Relaxed structures: amorphous Si67La33 oxynitride with 39% N

A learned potential made each cell by melting and quenching, and DFT then relaxed it at 0 K.

A cell of the glass, with its volume free (La13N23O37Si26), relaxed in r2SCAN+rVV10:
99
Lattice="11.0757 0 0 0 11.0757 0 0 0 11.0757" pbc="T T T"
La 1.376 10.11 0.04
O 6.809 4.147 0.136
O 11.021 5.379 0.068
O 0.215 8.086 0.096
Si 7.473 2.622 0.468
O 4.693 6.574 0.543
N 9.092 2.879 0.736
Si 6.179 7.218 0.658
Si 4.943 9.849 0.748
N 4.916 0.524 0.847
O 2.51 5.437 0.936
Si 10.757 6.823 0.903
N 6.323 8.916 0.892
Si 2.344 2.228 1.23
Si 1.068 4.814 1.246
N 0.948 3.166 1.329
O 9.212 7.098 1.276
O 9.02 9.834 1.432
N 3.85 2.968 1.582
O 3.697 9.288 1.695
Si 5.009 1.796 2.007
N 6.743 2.158 2.034
O 1.893 0.769 2.096
La 9.827 0.884 2.057
O 6.712 6.509 2.079
La 8.644 4.896 2.156
N 0.296 6.004 2.358
La 4.607 5.197 2.515
O 1.884 8.084 2.992
La 8.012 8.494 2.991
Si 3.341 8.804 3.214
Si 1.297 6.68 3.543
N 4.536 1.453 3.611
Si 1.768 0.337 3.705
Si 7.355 2.629 3.66
O 9.008 2.736 3.66
O 2.532 5.611 3.83
N 6.694 4.17 3.858
O 4.413 7.805 3.863
N 0.294 10.72 4.047
N 3.122 10.264 4.118
N 8.65 10.778 4.057
O 8.504 6.114 4.409
O 5.927 10.259 4.522
Si 4.544 0.067 4.555
N 1.906 1.653 4.765
Si 10.032 10.114 4.816
O 6.972 1.585 4.905
Si 3.518 2.192 4.864
O 9.704 8.531 4.883
Si 7.338 11.071 5.013
Si 7.321 5.181 5.077
O 0.74 6.891 5.069
N 3.842 3.768 5.274
Si 2.534 4.783 5.302
O 1.048 4.238 5.457
O 6.118 6.089 5.724
La 10.795 2.587 5.885
N 4.207 1.002 6.019
La 4.84 7.897 6.232
O 2.494 8.497 6.181
N 7.886 4.291 6.419
O 2.842 5.977 6.43
O 7.525 10.215 6.407
La 9.718 6.695 6.538
Si 1.667 7.165 6.455
O 10.102 10.602 6.503
La 1.936 10.72 6.703
La 5.614 3.56 7
Si 8.802 10.022 7.407
O 10.321 4.397 7.46
N 4.524 9.995 7.545
Si 4.938 0.564 7.553
O 0.63 7.101 7.632
N 6.422 1.326 7.684
Si 8.796 3.926 7.786
O 8.974 8.519 7.926
O 1.321 1.623 8.057
N 8.976 2.319 8.267
O 3.889 7.681 8.636
Si 7.707 1.314 8.74
N 4.045 1.372 8.825
Si 3.677 9.274 8.833
O 2.071 9.713 8.823
O 8.43 10.848 8.785
O 5.578 4.887 8.992
Si 2.514 2.141 9.062
O 2.451 3.739 9.137
O 8.268 4.817 9.066
La 3.386 5.736 9.843
Si 6.918 5.227 9.898
La 10.708 2.722 10.129
O 7.178 1.577 10.305
N 4.113 10.003 10.311
Si 4.032 0.675 10.434
N 7.123 6.811 10.397
La 8.577 8.855 10.529
N 2.475 1.446 10.714
O 10.807 0.509 10.962

A cell of the glass, with its volume free (La13N25O38Si28), relaxed in r2SCAN+rVV10:
104
Lattice="11.1394 0 0 0 11.1394 0 0 0 11.1394" pbc="T T T"
N 8.39 3.199 0.032
Si 10.489 9.941 0.294
Si 9.796 2.357 0.406
N 8.586 6.195 0.527
N 9.923 0.41 0.707
Si 1.489 2.472 0.693
O 6.229 4.733 0.75
Si 7.923 4.646 0.812
O 1.093 5.844 0.858
Si 8.187 7.813 0.916
N 6.742 8.773 0.916
Si 2.579 5.099 1.044
O 3.552 10.733 1.367
N 1.302 0.97 1.641
La 4.837 2.675 1.735
N 2.365 3.533 1.669
La 4.393 8.311 1.672
O 11.12 9.199 1.656
La 7.742 10.948 1.885
O 3.454 6.112 1.985
N 10.118 2.451 2.125
Si 10.804 0.891 2.165
La 10.357 6.189 2.42
Si 2.508 0.112 2.508
O 8.742 7.975 2.476
N 8.233 4.429 2.561
O 5.871 0.797 2.938
O 6.204 6.562 3.152
Si 9.181 3.135 3.337
Si 0.22 9.481 3.278
N 1.871 9.92 3.399
Si 6.876 5.082 3.463
N 10.429 10.98 3.473
N 5.695 3.91 3.57
N 3.373 1.107 3.672
N 4.508 9.568 3.866
Si 4.825 0.093 4.002
O 10.203 4.23 4.119
N 11.072 8.093 4.227
N 8.611 1.878 4.291
O 1.251 2.785 4.258
La 3.943 5.464 4.336
O 1.182 5.576 4.284
O 7.955 10.357 4.293
La 7.39 8.115 4.503
O 2.635 7.649 4.599
Si 2.975 9.3 4.632
Si 9.19 0.297 4.671
Si 0.538 4.115 4.78
Si 2.65 2.142 4.888
O 7.657 5.5 4.917
Si 1.102 7.14 5.029
La 6.451 2.433 5.417
O 5.281 0.404 5.523
N 3.556 3.384 5.499
O 5.633 7.923 5.978
O 2.063 1.358 6.195
N 2.603 9.797 6.194
N 9.714 11.105 6.233
O 0.443 4.185 6.395
Si 8.047 5.294 6.536
O 9.569 5.813 6.615
N 4.644 5.395 6.659
N 0.852 6.955 6.666
Si 4.168 3.818 7.036
O 7.828 3.784 6.955
Si 2.493 0.067 7.084
Si 5.54 6.706 7.106
La 0.041 9.368 7.123
Si 11.09 5.634 7.165
O 7.166 6.433 7.297
O 5.344 2.769 7.423
La 5.493 10.078 7.409
Si 8.945 0.483 7.649
O 7.316 0.601 7.552
O 1.223 0.053 8.14
O 3.747 0.233 8.106
O 4.857 7.608 8.279
O 9.501 1.838 8.366
O 3.139 3.534 8.37
La 0.524 2.618 8.493
O 9.817 7.943 8.526
O 0.122 5.16 8.692
O 9.367 10.417 8.718
La 7.053 2.691 9.066
O 7.258 9.011 9.246
O 5.983 4.832 9.3
Si 8.895 8.977 9.341
Si 4.243 7.941 9.745
Si 3.658 3.202 9.91
La 0.56 7.104 10.054
N 2.625 8.028 10.062
N 4.836 9.504 10.108
La 2.654 10.611 10.224
O 4.995 2.41 10.35
O 0.45 9.735 10.295
O 2.482 2.135 10.453
Si 5.28 5.309 10.63
Si 6.425 9.668 10.591
N 3.664 4.682 10.821
O 5.087 6.922 10.784
O 6.907 0.05 10.877
N 0.122 2.765 10.855
N 9.225 8.849 11.029

A cell of the glass, with its volume free (La13N23O37Si26), relaxed in r2SCAN+rVV10:
99
Lattice="10.9204 0 0 0 10.9204 0 0 0 10.9204" pbc="T T T"
Si 8.691 1.848 0.07
Si 1.891 9.263 0.057
Si 0.161 4.999 0.238
O 1.042 6.345 0.163
O 4.049 5.52 0.261
O 5.581 7.829 0.33
N 9.347 5.005 0.459
Si 3.613 1.786 0.628
Si 4.138 7.171 0.647
Si 9.837 9.018 0.598
O 4.396 0.415 0.916
O 4.637 3.1 1.004
O 7.736 0.997 1.087
O 9.862 2.381 1.128
N 2.051 2.03 1.287
Si 4.332 4.573 1.646
O 10.011 7.75 1.556
Si 9.54 3.878 1.735
O 1.876 9.406 1.682
O 9.743 10.325 1.669
N 0.291 4.413 1.913
La 7.569 7.626 2.017
Si 8.322 0.098 2.345
Si 1.546 3.297 2.338
N 3.716 7.189 2.279
O 8.16 3.627 2.576
N 5.673 5.218 2.575
La 1.128 6.987 2.579
La 4.62 9.726 2.62
O 7.156 9.927 2.584
N 2.893 4.412 2.67
La 0.816 0.34 2.87
Si 7.168 4.681 3.371
Si 4.902 6.637 3.423
O 0.842 2.51 3.624
N 8.172 5.974 3.65
N 8.911 0.748 3.818
N 5.962 7.855 3.773
O 10.118 7.742 4.053
N 3.652 0.447 4.243
O 4.454 3.073 4.288
Si 3.409 4.32 4.315
O 10.627 5.128 4.579
Si 9.453 6.356 4.575
N 3.449 8.749 4.746
O 6.78 4.04 4.805
N 4.095 5.865 4.854
Si 4.565 1.607 5.045
O 1.269 10.449 5.115
Si 7.954 0.485 5.19
N 1.469 6.91 5.275
Si 2.928 10.258 5.336
N 6.193 1.062 5.439
N 2.143 4.066 5.451
Si 3.045 7.351 5.574
Si 0.984 5.369 5.676
La 10.535 2.659 5.786
O 8.057 9.865 5.809
La 5.866 8.705 5.959
La 10.561 8.915 5.971
O 9.283 6.735 6.218
Si 7.071 4.589 6.302
O 3.909 2.082 6.504
O 8.708 4.359 6.463
N 8.453 1.464 6.57
Si 4.574 5.76 6.809
Si 6.79 1.794 6.9
Si 2.827 3.263 6.889
N 6.269 5.961 6.874
O 3.523 10.33 6.859
N 3.773 7.216 7.118
O 6.449 3.36 7.194
N 0.295 5.047 7.179
Si 9.599 5.494 7.349
O 1.522 2.479 7.493
N 3.742 4.5 7.681
O 1.001 8.113 8.018
O 10.91 10.586 8.067
O 6.214 1.168 8.304
O 9.403 8.596 8.316
O 6.294 9.263 8.273
La 8.325 10.691 8.483
N 8.916 5.623 8.824
La 1.951 6.126 8.835
Si 10.909 9.108 8.788
La 4.381 10.579 8.91
La 7.262 7.392 9.235
La 5.491 3.46 9.479
La 0.961 1.643 9.642
O 3.591 1.976 9.888
O 0.747 4.038 9.997
O 9.603 0.881 10.056
N 7.914 2.993 10.054
Si 8.299 4.646 10.07
O 2.343 10.526 10.095
O 6.786 5.32 10.289
N 0.251 9.107 10.468
O 3.02 8.039 10.63
O 8.39 8.934 10.79

A cell of the glass, with its volume free (La13N23O35Si25), relaxed in r2SCAN+rVV10:
96
Lattice="10.9946 0 0 0 10.9946 0 0 0 10.9946" pbc="T T T"
O 3.961 5.954 0.01
Si 7.919 6.376 0.033
N 9.662 6.506 0.301
Si 9.913 2.456 0.6
O 10.637 4.045 0.591
Si 3.487 1.323 0.668
O 9.169 10.702 0.826
N 8.312 2.39 1.13
N 6.936 6.981 1.241
N 0.073 8.822 1.204
N 5.635 9.407 1.272
Si 7.554 3.898 1.376
Si 10.079 5.345 1.461
O 3.42 10.919 1.546
O 10.952 1.649 1.563
O 3.774 2.625 1.61
Si 6.979 8.569 1.68
Si 9.765 9.629 1.938
O 3.034 7.839 2.017
N 5.822 1.051 2.066
N 6.124 3.93 2.25
O 2.405 4.727 2.304
O 0.246 6.062 2.343
Si 4.959 10.593 2.259
Si 5.196 2.566 2.548
N 8.848 4.73 2.477
La 4.564 6.041 2.51
N 8.318 8.964 2.612
La 7.988 0.682 2.982
O 10.518 10.418 3.221
Si 1.22 5.087 3.306
La 1.363 8.244 3.415
La 0.637 1.46 3.711
N 0.216 3.849 3.898
Si 9.493 3.863 3.904
N 4.891 10.291 3.96
O 9.267 2.25 4.132
La 7.965 6.708 4.09
N 4.739 2.339 4.2
O 5.808 7.706 4.208
O 4.254 5.024 4.439
O 1.543 6.049 4.559
Si 5.2 0.784 4.838
Si 4.825 8.799 4.967
O 6.808 0.874 5.083
O 8.74 4.621 5.121
O 9.925 7.342 5.053
N 3.174 8.391 5.125
Si 4.299 3.678 5.28
N 2.743 3.157 5.888
O 1.526 0.758 6.117
N 4.251 0.697 6.267
La 0.895 4.513 6.311
N 0.633 8.956 6.365
La 7.462 2.743 6.488
O 5.348 3.873 6.524
Si 10.308 7.875 6.513
Si 2.885 1.663 6.608
Si 2.337 8.386 6.562
N 5.326 9.187 6.628
Si 1.064 10.479 7.155
O 8.963 8.327 7.296
Si 4.202 10.342 7.296
O 10.388 2.898 7.406
O 2.342 6.999 7.493
O 10.82 6.636 7.566
N 2.607 9.777 7.585
O 7.724 4.536 7.938
O 8.465 1.246 8.043
N 0.042 0.18 8.249
O 3.087 1.642 8.252
Si 10.044 1.552 8.327
Si 5.87 8.97 8.308
O 5.937 2.069 8.531
Si 1.188 6.597 8.607
O 1.197 4.978 8.816
La 5.732 5.195 8.821
O 4.871 10.248 8.813
O 5.262 7.58 8.905
Si 8.54 8.423 8.881
N 7.305 9.498 9.012
Si 4.428 2.149 9.084
La 9.523 4.569 9.135
O 7.979 6.934 9.432
O 4.078 3.665 9.506
O 9.869 8.709 9.785
N 10.071 2.023 9.98
La 7.225 0.716 10.074
N 1.201 7.415 10.057
O 4.608 1.247 10.473
La 0.42 10.993 10.631
N 7.605 4.729 10.846
La 3.666 8.148 10.812
O 2.105 1.639 10.932
Si 10.762 7.81 10.885
La 2.351 4.296 10.963

A cell of the glass, with its volume free (La13N23O37Si26), relaxed in r2SCAN+rVV10:
99
Lattice="11.1382 0 0 0 11.1382 0 0 0 11.1382" pbc="T T T"
Si 5.414 6.476 0.09
La 10.562 9.883 0.095
N 4.076 0.914 0.243
O 5.015 4.956 0.39
O 0.023 7.731 0.583
O 7.201 1.027 0.979
O 1.584 0.059 1.051
N 3.634 9.356 1.146
Si 0.612 1.47 1.339
La 3.529 3.331 1.353
O 10.117 3.945 1.376
O 8.743 9.113 1.368
Si 3.197 11.012 1.353
La 6.371 9.377 1.519
O 5.381 7.15 1.617
N 10.466 0.548 1.894
N 1.153 5.713 1.882
Si 0.246 7.137 2.073
N 1.263 2.815 2.16
Si 0.333 4.237 2.31
Si 7.128 1.805 2.42
O 7.437 3.4 2.455
La 3.222 7.085 2.686
O 5.52 1.771 2.776
O 1.196 8.28 2.811
N 9.897 7.093 2.927
Si 8.961 8.548 2.896
N 3.246 0.382 2.963
La 6.426 5.358 3.056
O 4.056 4.925 3.223
Si 9.663 0.303 3.349
N 8.163 1.032 3.472
N 7.429 8.258 3.493
O 9.834 9.768 3.609
N 5.665 10.268 3.567
Si 4.769 0.57 3.662
N 10.778 4.621 3.915
La 1.329 10.246 3.95
Si 9.733 6.003 4.224
O 8.257 5.402 4.478
O 10.624 0.812 4.631
Si 6.688 9.35 4.583
La 8.644 2.992 4.702
O 3.593 7.179 5.006
O 5.976 3.812 5.154
N 4.684 1.27 5.252
O 1.715 3.231 5.36
Si 0.484 4.348 5.442
La 3.544 4.744 5.535
O 5.768 8.351 5.578
O 10.045 6.832 5.664
N 7.704 10.097 5.694
O 0.864 8.623 5.829
N 3.36 9.875 5.782
N 1.336 5.744 5.898
Si 4.189 8.387 5.905
Si 5.673 2.492 6.088
Si 0.451 7.094 6.299
Si 4.23 0.06 6.357
N 10.389 3.638 6.382
N 7.192 1.848 6.567
La 0.401 1.675 6.655
Si 7.155 0.129 6.755
O 5.572 10.903 7.245
N 4.544 3.082 7.311
La 8.529 8.323 7.334
O 3.098 0.718 7.441
O 4.007 8.035 7.558
Si 3.25 2.308 7.935
O 0.37 7.356 7.933
La 1.697 9.444 7.873
O 8.106 10.751 8.043
O 9.748 1.671 8.1
La 8.69 3.799 8.065
O 6.554 8.256 8.401
N 1.79 2.645 8.538
O 8.271 6.073 8.508
Si 9.403 0.268 8.739
O 10.71 10.441 8.654
Si 5.06 8.382 8.816
N 4.519 9.897 9.606
N 10.729 4.093 9.73
O 6.348 1.054 9.759
O 9.111 8.174 9.763
Si 0.999 3.147 9.954
Si 8.371 6.753 9.995
O 2.005 8.715 10.045
La 0.751 6.216 10.127
Si 4.969 0.301 10.153
N 4.438 7.466 10.199
O 8.882 0.43 10.289
N 8.236 3.117 10.487
Si 7.702 1.563 10.668
O 2.068 4.146 10.709
Si 3.497 8.864 10.702
O 6.952 6.796 10.805
O 0.522 1.845 10.853
Si 9.542 4.09 10.994
O 9.248 5.744 10.951

A cell of the glass, with its volume free (La13N25O38Si28), relaxed in r2SCAN+rVV10:
104
Lattice="11.1969 0 0 0 11.1969 0 0 0 11.1969" pbc="T T T"
N 1.424 7.015 0.119
N 10.611 8.957 0.129
O 8.803 10.838 0.16
O 3.431 5.122 0.377
Si 10.979 7.314 0.441
O 8.267 4.843 0.618
O 5.937 6.92 0.685
O 6.019 0.807 1.009
Si 2.7 6.389 1.146
La 4.245 2.676 1.219
Si 9.904 10.144 1.23
O 5.743 9.346 1.256
O 11 3.294 1.436
N 3.518 11.039 1.485
Si 5.18 10.833 1.712
O 11.053 11.186 1.673
O 10.258 7.014 1.888
N 3.545 7.624 1.91
Si 5.216 7.822 1.865
O 1.735 5.492 2.184
O 8.429 2.421 2.288
N 9.19 9.399 2.549
La 9.512 4.789 2.564
La 1.793 9.787 2.631
N 5.712 2.783 3.132
La 10.655 1.754 3.193
O 6.045 7.753 3.277
Si 9.994 8.055 3.258
O 5.29 10.743 3.37
Si 7.34 2.663 3.523
O 3.386 3.778 3.491
Si 2.142 4.792 3.558
N 0.44 8.163 3.801
O 7.695 4.253 3.909
O 0.853 3.934 4.04
O 0.971 0.294 4.205
N 8.926 7.298 4.33
Si 4.64 3.034 4.403
La 7.331 9.718 4.411
O 7.787 1.525 4.618
O 2.346 6.021 4.631
O 4.074 1.513 4.731
Si 4.545 11.161 4.819
La 6.599 6.048 4.874
Si 1.06 7.104 4.94
O 9.911 3.396 5.07
N 3.058 10.223 5.136
Si 11.167 4.303 5.432
N 11.048 5.997 5.469
Si 1.656 0.026 5.668
N 4.97 4.074 5.713
O 5.668 10.691 5.829
Si 9.547 6.814 5.887
N 4.536 7.813 6.206
N 1.765 7.904 6.323
Si 3.266 8.893 6.258
N 7.338 8.53 6.534
N 2.103 1.367 6.57
N 8.476 5.735 6.556
O 0.951 3.872 6.657
N 0.615 10.299 6.739
La 8.261 2.189 6.884
N 10.051 8.127 6.95
O 9.113 10.659 6.888
La 3.124 5.657 7.09
N 10.598 1.673 7.19
Si 5.895 8.02 7.213
O 5.601 1.888 7.31
Si 0.942 2.332 7.325
Si 5.47 3.509 7.287
Si 0.482 8.66 7.252
Si 8.652 9.099 7.439
Si 10.599 0.046 7.487
O 6.045 6.377 7.576
O 3.348 9.697 7.737
Si 7.532 5.559 7.904
N 6.933 3.984 7.987
La 3.692 1.193 8.281
O 4.207 3.953 8.287
O 5.632 8.723 8.7
O 1.497 2.583 8.831
O 1.491 5.714 8.895
N 0.861 8.46 8.956
Si 4.046 8.938 9.05
N 8.336 9.382 9.09
O 8.22 1.039 9.224
N 10.609 10.855 9.204
N 3.466 7.402 9.363
N 7.84 6.163 9.483
Si 1.815 7.142 9.604
Si 8.929 10.859 9.656
O 9.596 3.872 9.799
Si 0.349 9.69 10.022
La 5.323 5.414 10.098
O 4.041 10.236 10.064
Si 8.924 5.234 10.374
La 0.684 3.938 10.46
O 3.099 1.421 10.608
O 10.236 6.214 10.694
O 1.603 10.334 10.875
O 5.753 3.375 10.989
La 7.633 8.257 10.95
Si 3.04 11.077 11.081
La 7.736 2.323 11.176
